Relaxed structures from a DFT study of an O vacancy near the interface of amorphous HfO2 on amorphous Al2O3

They can include metastable forms and reference structures, such as a clean host or a free molecule. Learned potentials proposed many of the starting structures, and made any amorphous part.

A periodic cell (Al52Hf40O157), relaxed in HSE06:
249
Lattice="11 0 0 0 11 0 0 0 23.3476" pbc="T T T"
Al 7.73 5.689 0.007
Al 3.313 7.31 0.018
O 0.782 4.591 0.114
Al 1.476 2.063 0.151
Hf 10.981 6.629 0.159
Hf 4.779 2.304 0.446
O 2.34 0.552 0.545
O 9.756 3.008 0.567
O 3.746 5.623 0.574
O 7.024 7.218 0.644
Hf 1.349 9.793 0.557
Hf 8.228 1.789 0.783
Hf 4.603 10.047 1.001
O 1.675 7.787 1.133
Hf 8.031 8.899 1.117
O 9.911 8.097 1.204
O 4.422 7.91 1.375
O 8.553 10.933 1.468
O 7.448 4.977 1.624
O 5.079 3.771 1.942
Hf 5.381 5.88 1.854
O 6.308 9.793 1.934
O 4.491 1.101 2.013
O 10.156 5.594 2.028
Hf 0.081 3.836 2.181
O 3.109 9.977 2.339
O 0.592 10.076 2.396
O 7.119 1.778 2.598
Hf 2.435 0.909 2.799
Hf 2.913 8.006 3.032
O 1.662 4.41 3.095
Hf 10.646 8.411 3.135
O 8.464 9.06 3.206
Hf 8.458 5.277 3.332
O 3.919 6.302 3.334
Hf 7.438 10.922 3.412
O 6.628 6.492 3.514
O 9.586 3.495 3.564
Hf 5.407 2.7 3.674
O 1.2 7.271 3.686
O 3.592 1.886 4.156
O 9.445 6.978 4.188
O 7.129 3.968 4.348
O 9.038 0.59 4.484
O 1.333 0.959 4.458
O 4.571 4.269 4.625
Hf 2.66 5.165 4.634
Hf 7.508 7.944 4.76
O 3.356 8.768 4.776
O 6.462 9.792 4.825
O 10.789 9.166 5.008
O 6.53 1.561 5.135
Hf 8.461 2.525 5.074
Hf 10.842 0.119 5.468
O 1.977 3.532 5.613
Hf 5.748 5.588 5.67
O 7.775 6.053 5.77
O 5.797 7.613 5.882
O 1.35 6.062 6.044
Hf 4.702 9.319 6.041
O 4.243 0.302 6.104
Hf 2.693 1.658 6.146
O 10.081 5.083 6.13
Hf 10.55 7.193 6.083
O 10.334 2.095 6.194
O 8.631 8.573 6.263
O 3.829 5.949 6.432
O 1.461 0.025 6.819
O 8.137 3.178 6.928
O 4.402 2.832 7.025
Hf 0.66 4.133 7.018
Hf 5.714 1.258 7.202
O 0.952 8.214 7.317
O 9.944 10.634 7.389
O 7.781 0.828 7.506
O 6.297 5.018 7.537
Hf 8.459 5.113 7.494
Hf 7.963 9.841 7.575
Hf 2.564 6.96 7.684
O 5.92 10.143 7.712
O 1.629 2.425 7.847
O 3.716 8.711 7.816
O 9.646 6.902 7.872
Hf 9.477 1.797 8.091
O 10.102 3.809 8.429
O 1.533 5.325 8.405
Hf 0.674 9.946 8.362
O 3.891 0.803 8.688
Hf 4.933 4.027 8.667
O 6.045 2.341 8.955
O 4.147 5.891 9.307
O 0.019 0.805 9.376
O 8.408 9.234 9.365
Hf 4.296 9.931 9.421
O 8.4 5.478 9.541
Hf 2.229 1.66 9.638
O 3.217 3.508 9.69
O 2.145 10.342 9.744
O 2.263 7.302 9.922
Hf 9.455 7.327 9.867
O 0.02 8.679 9.91
O 8.913 2.173 9.998
O 5.797 8.453 10.009
Hf 2.216 5.219 10.295
Hf 9.605 4.052 10.527
O 5.847 10.929 10.453
O 0.819 3.777 10.566
O 5.627 3.971 10.795
Hf 5.59 1.873 10.895
Hf 4.543 7.142 10.871
O 10.539 6.035 11.011
Hf 7.258 9.589 11.065
O 3.644 8.956 11.231
Hf 10.196 0.851 11.308
O 3.707 1.494 11.273
Hf 1.531 8.889 11.359
O 8.389 7.858 11.491
O 1.284 1.438 11.6
O 8.245 0.268 11.755
O 8.246 4.41 12.035
Al 6.523 4.747 12.049
O 3.222 5.943 12.005
O 6.152 6.486 12.01
O 10.18 2.71 12.122
O 10.984 10.104 12.098
Al 0.884 3.171 12.238
O 6.451 2.044 12.71
Al 2.731 1.193 12.752
Al 10.754 6.256 12.77
O 1.118 7.436 12.819
Al 7.494 7.309 12.968
O 6.846 9.072 12.991
O 0.663 4.77 13.101
O 2.12 10.435 13.215
Al 8.101 1.297 13.326
O 2.236 2.889 13.38
O 9.072 6.303 13.549
Al 2.739 6.584 13.627
O 4.229 0.622 13.672
O 9.82 0.717 13.656
O 6.576 4.58 13.834
Al 0.328 10.645 13.869
Al 8.364 4.512 13.953
O 3.526 8.176 13.993
Al 5.614 1.512 14.212
O 8.611 2.776 14.281
Al 3.561 9.994 14.273
O 7.011 0.435 14.522
O 4.367 5.856 14.475
Al 1.511 4.063 14.688
O 6.744 7.286 14.724
Al 6.819 9.67 14.665
O 0.848 1.168 14.889
Al 10.203 2.086 14.897
Al 4.881 7.518 15.019
Al 5.379 4.596 15.107
O 1.946 5.813 15.07
O 10.799 9.601 15.195
O 10.809 3.78 15.312
O 5.162 9.472 15.287
O 5.206 2.799 15.363
O 8.213 9.14 15.617
O 8.4 5.168 15.778
O 3.028 10.764 15.787
Al 8.185 7.265 15.882
O 2.376 3.163 16.001
Al 2.168 1.312 16.051
O 9.959 7.042 16.187
O 9.615 1.174 16.299
Al 9.31 10.379 16.34
Al 10.212 5.139 16.414
Al 0.031 8.421 16.489
O 4.301 7.338 16.681
Al 2.237 6.22 16.81
O 5.834 4.844 16.861
Al 4.314 10.294 17.011
Al 5.473 2.4 17.137
O 1.595 7.886 17.152
O 5.248 0.732 17.253
O 7.225 2.795 17.336
Al 7.621 4.585 17.299
O 0.697 5.442 17.321
O 7.317 7.14 17.464
Al 8.491 1.609 17.551
O 10.357 9.687 17.618
O 8 10.931 17.598
O 2.451 1.528 17.761
Al 2.516 3.365 17.795
Al 5.592 7.623 17.815
O 9.555 4.286 17.891
O 3.174 5.156 17.885
O 5.515 9.344 18.04
O 2.926 10.066 18.218
O 4.392 3.158 18.411
Al 4.889 4.965 18.433
Al 2.075 8.651 18.68
Al 6.899 10.199 18.715
O 1.147 3.517 18.964
Al 0.12 5.01 18.996
O 7.584 5.055 19.028
O 9.121 2.006 19.12
O 5.293 6.569 19.169
Al 7.975 6.884 19.218
Al 10.689 10.358 19.238
Al 2.67 0.517 19.269
O 9.715 6.704 19.287
O 7.663 8.785 19.491
O 0.844 0.617 19.61
Al 8.809 3.791 19.562
O 0.617 8.925 19.661
O 1.122 6.226 19.894
O 3.037 7.967 19.953
O 6.708 0.425 20.067
Al 0.995 2.304 20.249
O 2.748 2.025 20.296
O 5.351 4.432 20.268
Al 10.899 7.442 20.3
O 9.387 10.709 20.341
Al 3.957 3.25 20.427
Al 8.275 1.246 20.522
O 10.249 4.184 20.541
O 3.787 10.689 20.527
O 7.831 3.007 20.847
Al 2.659 6.378 20.76
Al 5.679 6.088 20.99
O 7.26 6.91 20.972
O 2.998 4.628 21.134
Al 3.976 8.944 21.133
Al 5.303 0.315 21.231
Al 7.22 8.647 21.188
O 5.06 2.264 21.45
O 5.671 9.389 21.454
Al 6.394 3.492 21.626
O 4.33 7.046 21.72
O 0.533 2.451 21.98
O 10.615 7.735 21.965
Al 9.476 10.482 22.078
O 8.549 0.972 22.288
Al 10.368 3.879 22.373
O 6.332 5.083 22.431
O 1.946 6.511 22.414
O 8.251 9.275 22.466
O 9.37 5.408 22.785
O 3.21 9.122 22.817
O 0.008 10.501 22.777
Al 2.552 4.757 22.909
O 5.243 0.391 23.018
O 6.688 2.718 23.288
O 2.984 3.05 23.269

A periodic cell (Al52Hf40O157), relaxed in HSE06:
249
Lattice="11 0 0 0 11 0 0 0 23.3476" pbc="T T T"
O 6.466 2.459 0.05
O 0.794 4.522 0.087
Hf 0.055 6.654 0.092
O 7.274 7.595 0.073
O 3.638 5.389 0.535
Hf 5.194 9.327 0.455
Hf 1.922 10.254 0.471
O 9.866 2.978 0.634
Hf 8.22 1.901 0.833
Hf 4.503 1.902 0.859
O 1.836 7.627 1.057
Hf 8.365 9.034 1.119
O 4.585 7.506 1.151
O 10.104 8.076 1.297
O 8.57 0.07 1.494
O 7.368 5.284 1.512
O 2.616 1.035 1.559
O 3.688 9.795 1.73
Hf 5.195 5.605 1.926
O 6.516 9.636 1.854
O 4.987 3.582 1.987
O 10.206 5.662 2.008
Hf 0.067 3.965 2.115
O 5.116 0.949 2.615
O 1.315 9.767 2.577
Hf 2.975 8.104 2.739
O 7.475 2.014 2.816
O 1.704 4.391 3.023
Hf 10.9 8.387 3.181
O 8.589 9.179 3.227
Hf 7.378 0.003 3.339
Hf 3.086 0.281 3.35
Hf 8.426 5.384 3.28
O 3.896 6.415 3.318
O 9.627 3.642 3.546
O 6.632 6.553 3.513
O 1.42 7.209 3.727
Hf 5.472 2.727 3.838
O 9.486 7.009 4.158
O 3.67 1.982 4.333
O 3.527 9.396 4.31
O 7.156 4.101 4.366
O 9.036 0.606 4.506
O 1.484 0.857 4.52
O 4.571 4.428 4.526
Hf 2.562 5.324 4.569
Hf 7.523 8.05 4.691
O 6.492 9.892 4.813
Hf 8.517 2.572 4.974
O 10.872 9.186 5.011
O 6.552 1.653 5.263
Hf 10.877 0.165 5.465
O 1.957 3.648 5.612
Hf 5.725 5.71 5.619
O 7.746 6.211 5.823
O 5.735 7.729 5.754
Hf 4.687 9.416 5.989
O 4.198 0.366 6.136
O 10.014 5.139 6.144
O 1.26 6.125 6.067
Hf 10.438 7.241 6.128
Hf 2.667 1.785 6.206
O 10.362 2.151 6.152
O 8.644 8.646 6.223
O 3.76 6.129 6.33
O 1.438 0.099 6.907
O 8.153 3.195 6.882
O 4.384 2.901 7.046
Hf 0.616 4.206 7.003
Hf 5.708 1.313 7.226
O 0.885 8.252 7.346
O 9.916 10.691 7.37
O 6.234 5.059 7.485
Hf 8.389 5.136 7.483
O 7.74 0.858 7.629
Hf 7.949 9.885 7.563
O 5.889 10.162 7.634
Hf 2.502 7.008 7.677
O 3.649 8.786 7.722
O 1.584 2.52 7.875
O 9.559 6.947 7.902
Hf 9.451 1.853 8.06
O 10.068 3.857 8.43
O 1.501 5.371 8.415
Hf 0.627 9.994 8.379
O 3.856 0.849 8.702
Hf 4.922 4.076 8.686
O 6.028 2.393 8.971
O 4.12 5.932 9.294
O 10.995 0.84 9.381
O 8.363 9.261 9.358
Hf 4.237 9.959 9.395
O 8.345 5.487 9.544
Hf 2.182 1.703 9.647
O 3.199 3.544 9.694
O 2.114 10.363 9.756
O 2.262 7.343 9.936
Hf 9.416 7.35 9.884
O 10.983 8.695 9.935
O 8.893 2.193 9.981
O 5.741 8.482 9.976
Hf 2.19 5.237 10.293
O 5.799 10.954 10.423
Hf 9.565 4.069 10.514
O 0.804 3.781 10.563
O 5.582 3.997 10.809
Hf 5.546 1.897 10.898
Hf 4.495 7.182 10.87
O 10.508 6.046 11.009
Hf 7.206 9.613 11.053
O 3.618 8.999 11.243
Hf 10.155 0.866 11.296
O 3.663 1.527 11.283
Hf 1.497 8.915 11.373
O 8.342 7.888 11.492
O 1.241 1.441 11.603
O 8.203 0.282 11.751
O 8.203 4.415 12.029
Al 6.486 4.782 12.045
O 3.201 5.954 12.013
O 6.113 6.52 12.01
O 10.135 2.718 12.111
O 10.943 10.12 12.107
Al 0.837 3.173 12.233
O 6.408 2.043 12.712
Al 2.692 1.195 12.752
Al 10.725 6.261 12.769
O 1.094 7.441 12.827
Al 7.461 7.329 12.971
O 6.807 9.092 12.993
O 0.615 4.765 13.1
O 2.079 10.441 13.225
Al 8.064 1.307 13.326
O 2.18 2.876 13.382
O 9.036 6.305 13.535
Al 2.727 6.591 13.635
O 4.187 0.627 13.683
O 9.782 0.727 13.669
O 6.539 4.599 13.826
Al 8.326 4.511 13.936
Al 0.283 10.651 13.877
O 3.511 8.183 14.015
Al 5.578 1.513 14.221
O 8.57 2.779 14.29
Al 3.524 9.999 14.281
O 6.982 0.446 14.527
O 4.346 5.875 14.523
Al 1.47 4.037 14.673
O 6.73 7.299 14.733
Al 6.801 9.686 14.667
O 0.799 1.143 14.944
Al 10.149 2.063 14.932
O 1.92 5.782 15.05
Al 4.874 7.536 15.047
Al 5.368 4.607 15.12
O 10.757 9.594 15.194
O 10.775 3.75 15.307
O 5.153 9.487 15.311
O 5.191 2.814 15.362
O 8.173 9.153 15.643
O 8.353 5.15 15.772
O 3.006 10.732 15.806
Al 8.158 7.268 15.897
O 2.355 3.133 15.978
Al 2.157 1.275 16.065
O 9.931 7.017 16.138
O 9.537 1.144 16.336
Al 10.154 5.109 16.379
Al 0.009 8.382 16.445
Al 9.283 10.348 16.384
O 4.363 7.406 16.724
Al 2.158 6.172 16.786
O 5.833 4.806 16.882
Al 4.368 10.242 17.002
Al 5.449 2.391 17.129
O 1.58 7.852 17.093
O 5.206 0.734 17.186
Al 7.628 4.521 17.31
O 0.633 5.422 17.277
O 7.198 2.739 17.398
O 7.358 7.174 17.51
Al 8.463 1.557 17.646
O 10.332 9.592 17.62
Al 2.515 3.372 17.738
O 2.474 1.521 17.779
O 3.17 5.164 17.844
O 8.049 10.859 17.774
O 9.498 4.239 17.863
Al 5.642 7.643 17.859
O 5.6 9.361 18.142
O 2.949 9.998 18.19
O 4.324 3.135 18.406
Al 4.887 4.962 18.445
Al 2.091 8.576 18.626
O 1.105 3.511 18.838
Al 0.027 5.011 18.949
Al 7.02 10.06 18.935
O 7.554 5.014 19.033
Al 2.684 0.435 19.223
O 9.137 2.006 19.201
O 5.375 6.548 19.185
O 9.727 6.634 19.227
Al 10.687 10.262 19.221
Al 7.978 6.825 19.27
O 0.841 0.547 19.455
Al 8.728 3.774 19.632
O 0.657 8.865 19.65
O 1.114 6.19 19.799
O 3.087 7.852 19.846
O 7.706 8.65 19.754
Al 0.778 2.263 19.983
O 5.294 4.381 20.24
O 6.808 0.287 20.259
Al 3.949 3.164 20.346
Al 10.897 7.386 20.261
O 2.624 1.916 20.397
O 3.915 10.579 20.44
O 9.537 10.738 20.425
O 10.213 4.195 20.5
Al 8.332 1.223 20.639
Al 2.652 6.263 20.665
O 7.766 2.977 20.936
O 2.918 4.499 21.023
Al 5.697 5.957 20.982
Al 4.019 8.813 21.029
O 7.351 6.687 21.06
O 5.079 2.12 21.228
Al 5.295 0.335 21.271
Al 7.382 8.418 21.553
O 0.488 2.414 21.73
O 4.298 6.873 21.651
O 5.711 9.157 21.689
Al 6.294 3.325 21.788
O 10.487 7.662 21.897
Al 2.048 1.564 22.223
Al 9.739 10.612 22.173
O 1.89 6.394 22.285
O 8.813 1.119 22.358
Al 10.408 3.823 22.356
O 6.273 4.976 22.471
O 8.394 9.54 22.492
O 3.227 8.962 22.654
Al 2.519 4.536 22.816
O 9.391 5.346 22.798
O 3.059 2.84 23.049
O 5.059 0.247 23.071
Al 7.709 5.833 23.129
O 0.104 10.313 23.155
Al 3.243 7.093 23.264

A periodic cell (Al52Hf40O157, charge -1, net moment 1 μB), relaxed in HSE06:
249
Lattice="11 0 0 0 11 0 0 0 23.3476" pbc="T T T"
O 6.581 2.671 0.006
Al 7.709 5.694 0.004
O 0.762 4.631 0.084
Al 1.482 2.082 0.157
Hf 10.943 6.646 0.16
O 2.459 0.594 0.498
Hf 4.627 2.22 0.542
O 9.697 3.039 0.561
O 3.794 5.602 0.553
O 6.915 7.193 0.622
Hf 1.351 9.858 0.633
Hf 8.174 1.814 0.799
Hf 7.95 8.874 1.133
Hf 4.593 10.043 1.056
O 9.733 7.98 1.206
O 1.356 7.866 1.326
O 4.367 7.894 1.394
O 8.426 10.921 1.439
O 7.465 4.985 1.632
Hf 5.399 5.84 1.886
O 5.09 3.751 1.964
O 10.199 5.588 2.043
O 4.66 0.936 2.114
O 6.255 9.686 2.05
Hf 0.099 3.811 2.167
O 2.995 9.964 2.289
O 0.415 10.117 2.374
O 7.23 1.831 2.699
Hf 2.559 1.031 2.768
Hf 10.716 8.328 3.022
O 1.667 4.388 3.107
Hf 2.916 8.006 3.056
O 8.481 9.07 3.201
Hf 8.494 5.279 3.341
O 3.931 6.302 3.334
Hf 7.444 10.913 3.415
O 6.65 6.5 3.524
O 9.607 3.491 3.553
Hf 5.464 2.728 3.716
O 1.273 7.215 3.822
O 3.689 1.896 4.22
O 9.477 6.979 4.159
O 1.364 1.047 4.447
O 7.156 3.988 4.373
O 9.055 0.566 4.483
O 4.6 4.306 4.627
Hf 2.663 5.19 4.628
O 3.466 8.819 4.73
Hf 7.569 7.953 4.758
O 10.851 9.131 4.934
O 6.574 9.825 4.949
Hf 8.497 2.507 5.047
O 6.547 1.581 5.184
Hf 10.9 0.091 5.375
O 2.025 3.552 5.627
Hf 5.784 5.61 5.663
O 7.821 6.057 5.753
O 5.86 7.63 5.901
Hf 10.616 7.205 6.029
Hf 2.7 1.653 6.115
O 10.122 5.066 6.081
O 1.387 6.037 6.096
Hf 4.754 9.325 6.074
O 4.259 0.298 6.162
O 10.359 2.08 6.163
O 8.719 8.538 6.26
O 3.864 5.989 6.429
O 1.487 0.01 6.777
O 8.18 3.173 6.909
O 4.432 2.846 7.037
Hf 0.69 4.141 7.013
Hf 5.745 1.276 7.206
O 1.002 8.222 7.294
O 9.974 10.631 7.34
O 7.811 0.829 7.517
O 6.335 5.025 7.525
Hf 8.508 5.108 7.458
Hf 7.989 9.844 7.512
Hf 2.595 6.951 7.7
O 1.647 2.409 7.844
O 9.73 6.867 7.848
O 3.744 8.712 7.824
O 5.946 10.155 7.752
Hf 9.519 1.787 8.05
Hf 0.693 9.952 8.322
O 10.135 3.811 8.413
O 1.56 5.318 8.426
Hf 4.966 4.041 8.652
O 3.937 0.834 8.756
O 6.086 2.363 8.957
O 4.162 5.901 9.301
O 8.41 9.214 9.309
O 0.035 0.792 9.36
Hf 4.315 9.942 9.426
O 8.422 5.476 9.511
Hf 2.239 1.667 9.642
O 3.248 3.506 9.69
O 2.158 10.344 9.725
Hf 9.479 7.322 9.824
O 2.285 7.298 9.944
O 0.038 8.679 9.881
O 8.951 2.172 9.973
O 5.802 8.455 10.018
Hf 2.238 5.201 10.302
Hf 9.611 4.05 10.503
O 5.85 10.928 10.492
O 0.839 3.76 10.564
O 5.628 3.981 10.792
Hf 5.561 1.88 10.872
Hf 4.537 7.152 10.872
O 10.553 6.031 10.991
Hf 7.283 9.584 11.03
O 3.647 8.968 11.236
Hf 10.202 0.855 11.283
O 3.688 1.511 11.301
Hf 1.532 8.892 11.339
O 8.405 7.851 11.459
O 1.273 1.432 11.607
O 8.261 0.267 11.732
O 8.25 4.416 12.018
Al 6.527 4.755 12.037
O 3.234 5.936 12.015
O 6.157 6.494 12.002
O 10.174 2.711 12.114
O 10.979 10.099 12.085
Al 0.875 3.167 12.24
O 6.443 2.036 12.684
Al 10.754 6.257 12.75
Al 2.715 1.192 12.766
O 1.119 7.435 12.809
Al 7.508 7.314 12.944
O 6.878 9.075 12.969
O 0.656 4.769 13.099
O 2.108 10.435 13.22
Al 8.097 1.294 13.3
O 2.219 2.888 13.39
O 9.073 6.306 13.534
Al 2.733 6.583 13.628
O 4.212 0.625 13.688
O 9.81 0.714 13.655
O 6.575 4.585 13.821
Al 8.363 4.513 13.938
Al 0.313 10.64 13.86
O 3.515 8.175 13.993
Al 5.612 1.512 14.192
O 8.601 2.776 14.265
Al 3.55 9.992 14.274
O 7.008 0.434 14.5
O 4.361 5.859 14.478
Al 6.818 9.668 14.643
Al 1.497 4.059 14.692
O 6.742 7.296 14.709
O 0.833 1.164 14.89
Al 10.187 2.083 14.894
Al 4.877 7.523 15.014
Al 5.381 4.601 15.099
O 1.933 5.81 15.074
O 10.786 9.604 15.196
O 5.207 2.804 15.34
O 10.792 3.78 15.312
O 5.159 9.473 15.267
O 8.2 9.148 15.619
O 8.385 5.17 15.768
O 3.007 10.746 15.794
Al 8.171 7.27 15.876
O 2.357 3.158 16.007
Al 2.153 1.304 16.052
O 9.943 7.048 16.182
O 9.596 1.182 16.303
Al 9.291 10.387 16.345
Al 10.186 5.136 16.415
Al 0.013 8.426 16.492
O 4.297 7.358 16.676
Al 2.2 6.214 16.815
O 5.825 4.857 16.851
Al 4.303 10.286 17.011
Al 5.457 2.395 17.114
O 5.235 0.727 17.218
O 1.578 7.888 17.157
O 7.205 2.796 17.331
Al 7.606 4.587 17.3
O 0.659 5.454 17.331
O 7.312 7.138 17.46
Al 8.474 1.617 17.561
O 10.34 9.694 17.621
O 7.987 10.936 17.607
O 2.421 1.518 17.76
Al 2.506 3.354 17.805
Al 5.584 7.616 17.813
O 9.512 4.281 17.886
O 3.145 5.163 17.888
O 5.51 9.341 18.042
O 2.922 10.067 18.231
O 4.371 3.154 18.353
Al 4.86 4.944 18.426
Al 2.059 8.657 18.683
Al 6.891 10.197 18.727
O 1.109 3.522 18.954
Al 0.085 5.018 19.01
O 7.554 5.053 19.038
O 9.093 2.007 19.137
O 5.287 6.549 19.155
Al 7.965 6.884 19.214
Al 2.646 0.527 19.274
O 9.706 6.696 19.27
Al 10.664 10.361 19.251
O 7.667 8.783 19.488
O 0.82 0.621 19.612
Al 8.764 3.787 19.583
O 0.597 8.927 19.654
O 1.091 6.233 19.926
O 3.015 7.982 19.969
O 6.694 0.421 20.074
Al 0.955 2.314 20.249
O 2.713 2.051 20.274
O 5.299 4.405 20.267
Al 10.868 7.452 20.299
O 9.375 10.703 20.37
Al 8.258 1.238 20.546
Al 3.905 3.265 20.513
O 10.211 4.194 20.54
O 3.752 10.711 20.546
Al 2.627 6.41 20.781
O 7.792 2.994 20.874
Al 5.699 6.048 20.959
O 7.258 6.91 20.959
O 2.949 4.677 21.134
Al 3.949 8.979 21.134
Al 5.283 0.323 21.248
Al 7.206 8.646 21.186
O 5.026 2.226 21.449
O 5.651 9.388 21.41
Al 6.354 3.432 21.693
O 4.369 7.035 21.686
O 0.5 2.46 21.974
O 10.582 7.746 21.955
Al 9.461 10.479 22.119
O 8.535 0.974 22.306
Al 10.342 3.885 22.381
O 6.348 5.055 22.404
O 1.985 6.591 22.487
O 8.216 9.272 22.478
O 9.344 5.422 22.781
O 3.203 9.077 22.838
O 0.008 10.5 22.802
Al 2.533 4.786 22.916
O 5.231 0.345 23.037
O 2.959 3.079 23.144
Al 3.488 7.279 23.283

A periodic cell (Al52Hf40O157, charge -2, net moment 2 μB), relaxed in HSE06:
249
Lattice="11 0 0 0 11 0 0 0 23.3476" pbc="T T T"
O 6.646 2.674 0
Al 1.541 2.143 0.122
O 0.753 4.654 0.093
Hf 10.88 6.682 0.178
O 2.445 0.629 0.458
Hf 4.694 2.235 0.521
O 9.745 3.013 0.563
O 3.768 5.634 0.589
O 6.823 7.183 0.616
Hf 1.323 9.898 0.64
Hf 8.21 1.788 0.803
Hf 4.565 10.068 1.121
O 9.639 7.973 1.217
Hf 7.859 8.887 1.181
O 1.246 7.93 1.382
O 4.305 7.931 1.445
O 8.364 10.889 1.426
O 7.463 5.005 1.623
O 5.107 3.756 1.948
Hf 5.397 5.835 1.933
O 10.203 5.59 2.017
O 4.62 0.981 2.072
Hf 0.123 3.832 2.166
O 6.184 9.677 2.16
O 2.924 10.017 2.325
O 0.322 10.218 2.322
Hf 2.542 1.111 2.734
O 7.291 1.863 2.685
Hf 10.669 8.421 3.001
O 1.689 4.422 3.113
Hf 2.891 8.045 3.128
O 8.427 9.062 3.227
Hf 8.508 5.29 3.322
O 3.916 6.327 3.375
O 9.648 3.515 3.541
O 6.663 6.501 3.537
Hf 7.403 10.964 3.499
Hf 5.529 2.619 3.68
O 1.211 7.344 3.894
O 9.504 6.985 4.135
O 3.69 1.898 4.201
O 1.375 1.062 4.418
O 7.192 3.996 4.351
O 9.088 0.646 4.526
O 4.651 4.262 4.615
Hf 2.751 5.115 4.654
O 3.542 8.861 4.75
Hf 7.643 7.941 4.81
O 10.819 9.203 4.912
Hf 8.555 2.562 5.071
O 6.63 1.654 5.271
O 6.835 9.863 5.301
Hf 10.908 0.14 5.367
O 2.039 3.509 5.621
Hf 5.832 5.582 5.627
O 7.862 6.036 5.736
O 5.876 7.619 5.854
O 10.161 5.037 6.031
Hf 10.701 7.199 5.964
Hf 2.737 1.638 6.106
O 1.454 6.004 6.08
Hf 4.823 9.335 6.131
O 4.31 0.309 6.185
O 10.432 2.136 6.202
O 8.843 8.427 6.32
O 3.92 5.938 6.448
O 1.524 0.015 6.758
O 8.232 3.18 6.949
O 4.444 2.847 7.043
Hf 0.705 4.115 7
Hf 5.796 1.304 7.216
O 1.065 8.228 7.248
O 9.993 10.645 7.311
Hf 8.564 5.114 7.449
Hf 7.99 9.857 7.388
O 6.38 5.031 7.507
O 7.84 0.835 7.586
Hf 2.634 6.931 7.69
O 9.877 6.778 7.842
O 3.788 8.7 7.824
O 5.947 10.181 7.828
O 1.695 2.396 7.854
Hf 9.549 1.79 8.066
Hf 0.715 9.952 8.286
O 10.178 3.824 8.43
O 1.605 5.298 8.41
Hf 4.989 4.073 8.62
O 4.007 0.88 8.852
O 6.13 2.412 8.941
O 8.381 9.152 9.21
O 4.179 5.92 9.291
O 0.054 0.784 9.356
Hf 4.348 9.952 9.438
O 8.434 5.489 9.496
Hf 2.25 1.68 9.663
O 3.288 3.51 9.693
O 2.18 10.347 9.694
Hf 9.501 7.326 9.767
O 0.052 8.691 9.845
O 2.289 7.295 9.934
O 8.986 2.183 9.98
O 5.806 8.454 10.024
Hf 2.256 5.193 10.289
Hf 9.629 4.066 10.499
O 0.877 3.74 10.566
O 5.854 10.924 10.551
Hf 5.513 1.889 10.815
O 5.63 3.997 10.78
Hf 4.543 7.155 10.876
O 10.573 6.029 10.969
Hf 7.321 9.571 10.974
O 3.647 8.968 11.238
Hf 10.219 0.864 11.276
O 3.662 1.539 11.342
Hf 1.537 8.886 11.315
O 8.438 7.848 11.429
O 1.265 1.424 11.628
O 8.291 0.248 11.697
O 8.258 4.424 12.005
Al 6.535 4.756 12.021
O 3.237 5.932 12.007
O 6.171 6.497 11.99
O 10.183 2.727 12.117
O 10.984 10.087 12.067
Al 0.882 3.173 12.25
O 6.44 2.017 12.623
Al 10.757 6.26 12.728
Al 2.699 1.186 12.792
O 1.121 7.435 12.795
Al 7.53 7.318 12.915
O 6.909 9.068 12.935
O 0.663 4.779 13.101
O 2.098 10.426 13.23
Al 8.093 1.281 13.258
O 2.207 2.884 13.412
O 9.081 6.307 13.518
O 9.812 0.71 13.631
Al 2.724 6.567 13.622
O 4.198 0.606 13.697
O 6.581 4.585 13.803
Al 0.305 10.625 13.846
Al 8.365 4.508 13.924
O 3.5 8.16 13.987
Al 5.615 1.497 14.127
O 8.591 2.763 14.238
Al 3.54 9.975 14.278
O 7.004 0.415 14.454
O 4.36 5.847 14.458
Al 6.811 9.646 14.611
Al 1.49 4.053 14.711
O 6.737 7.3 14.694
O 0.822 1.146 14.893
Al 10.174 2.073 14.876
Al 4.866 7.509 15.002
Al 5.387 4.594 15.084
O 1.936 5.802 15.083
O 5.154 9.445 15.246
O 10.77 9.588 15.181
O 5.231 2.785 15.278
O 10.775 3.775 15.309
O 8.181 9.143 15.619
O 8.382 5.167 15.754
O 2.994 10.721 15.806
Al 8.15 7.267 15.876
O 2.336 3.137 16.018
Al 2.137 1.289 16.061
O 9.921 7.055 16.184
O 9.574 1.166 16.28
Al 9.28 10.374 16.336
Al 10.171 5.14 16.411
Al 0.007 8.421 16.485
O 4.248 7.34 16.662
O 5.827 4.897 16.819
Al 2.211 6.211 16.828
Al 5.482 2.329 17.027
Al 4.294 10.253 17.014
O 5.283 0.659 17.177
O 1.57 7.895 17.163
O 7.214 2.783 17.279
Al 7.576 4.585 17.281
O 0.638 5.483 17.326
Al 8.463 1.596 17.546
O 7.285 7.114 17.461
O 10.351 9.707 17.609
O 7.986 10.912 17.618
O 2.411 1.492 17.769
Al 2.555 3.324 17.823
Al 5.541 7.55 17.809
O 9.491 4.295 17.887
O 3.118 5.15 17.92
O 5.488 9.284 18.042
O 4.408 3.123 18.145
O 2.925 10.07 18.262
Al 4.826 4.846 18.439
Al 2.028 8.672 18.69
Al 6.865 10.166 18.718
O 1.086 3.522 18.916
Al 0.077 5.022 18.996
O 7.495 5.005 19.041
O 9.096 1.984 19.119
O 5.257 6.474 19.154
Al 7.91 6.854 19.218
Al 10.654 10.376 19.247
Al 2.651 0.548 19.294
O 9.648 6.677 19.27
O 7.64 8.755 19.495
O 0.816 0.63 19.632
Al 8.752 3.767 19.561
O 0.559 8.929 19.656
O 1.038 6.268 19.931
O 2.978 8.016 19.991
O 6.68 0.4 20.071
O 2.706 2.116 20.248
Al 0.925 2.34 20.222
O 5.125 4.327 20.342
Al 10.794 7.464 20.289
O 9.351 10.671 20.358
Al 8.254 1.209 20.53
O 10.198 4.164 20.534
O 3.728 10.749 20.587
O 7.763 2.961 20.829
Al 2.547 6.482 20.822
Al 3.718 3.282 20.988
Al 5.627 6.008 20.953
O 7.194 6.878 20.959
O 2.793 4.778 21.192
Al 7.167 8.614 21.19
Al 3.911 9.008 21.152
Al 5.297 0.292 21.278
O 5.62 9.375 21.371
O 5.021 2.174 21.555
Al 6.348 3.404 21.669
O 4.325 7.032 21.699
O 10.489 7.738 21.944
O 0.53 2.489 21.968
Al 9.423 10.427 22.113
O 8.557 0.963 22.29
Al 10.336 3.889 22.384
O 6.319 5.023 22.382
O 8.153 9.252 22.493
O 1.939 6.687 22.554
O 9.31 5.406 22.781
O 10.988 10.444 22.759
O 3.052 3.126 22.931
O 3.2 9.105 22.861
Al 2.486 4.877 22.969
O 5.295 0.291 23.075
Al 7.663 5.699 23.336
Al 3.493 7.318 23.31
